Relaxed structures: YCuOSe

In YCuOSe, one Cu atom in 8 was replaced by Ni or Pb. All runs used one cell of 32 atoms, in which the atoms and the lattice relaxed.

YCuOSe (P4/nmm), relaxed in r2SCAN+rVV10:
{"group": "P4/nmm", "origin": 2, "cell": {"a": 3.858, "c": 8.669}, "sites": [["Cu", "2a", 0.25, 0.75, 0], ["O", "2b", 0.25, 0.75, 0.5], ["Se", "2c", 0.25, 0.25, 0.8177], ["Y", "2c", 0.25, 0.25, 0.3711]]}

Ni substituting for Cu in YCuOSe (P4/nmm), 1 in 8, spin-polarized, relaxed in r2SCAN:
{"group": "I-4m2", "cell": {"a": 7.738, "c": 17.438}, "sites": [["Cu", "2b", 0, 0, 0.5], ["Cu", "4f", 0, 0.5, 0.0028], ["Cu", "8g", 0.2491, 0.2491, 0.5], ["Ni", "2a", 0, 0, 0], ["O", "2c", 0, 0.5, 0.25], ["O", "2d", 0, 0.5, 0.75], ["O", "4e", 0, 0, 0.2496], ["O", "8h", 0.25, 0.25, 0.75], ["Se", "8i", 0, 0.2464, 0.0896], ["Se", "8i", 0, 0.2506, 0.5908], ["Y", "8i", 0, 0.2495, 0.3138], ["Y", "8i", 0, 0.2503, 0.8143]]}

Ni substituting for Cu in YCuOSe (P4/nmm), 1 in 8, spin-polarized, relaxed in PBEsol:
{"group": "I-4m2", "cell": {"a": 7.682, "c": 17.087}, "sites": [["Cu", "2b", 0, 0, 0.5], ["Cu", "4f", 0, 0.5, 0.0032], ["Cu", "8g", 0.2497, 0.2497, 0.5], ["Ni", "2a", 0, 0, 0], ["O", "2c", 0, 0.5, 0.25], ["O", "2d", 0, 0.5, 0.75], ["O", "4e", 0, 0, 0.2496], ["O", "8h", 0.25, 0.25, 0.75], ["Se", "8i", 0, 0.2457, 0.0899], ["Se", "8i", 0, 0.2509, 0.5912], ["Y", "8i", 0, 0.2497, 0.315], ["Y", "8i", 0, 0.2502, 0.8155]]}

Ni substituting for Cu in YCuOSe (P4/nmm), 1 in 8, spin-polarized, relaxed in r2SCAN+rVV10:
{"group": "I-4m2", "cell": {"a": 7.713, "c": 17.294}, "sites": [["Cu", "2b", 0, 0, 0.5], ["Cu", "4f", 0, 0.5, 0.0027], ["Cu", "8g", 0.2491, 0.2491, 0.5], ["Ni", "2a", 0, 0, 0], ["O", "2c", 0, 0.5, 0.25], ["O", "2d", 0, 0.5, 0.75], ["O", "4e", 0, 0, 0.2496], ["O", "8h", 0.25, 0.25, 0.75], ["Se", "8i", 0, 0.2464, 0.0899], ["Se", "8i", 0, 0.2505, 0.5911], ["Y", "8i", 0, 0.2496, 0.3144], ["Y", "8i", 0, 0.2503, 0.8149]]}
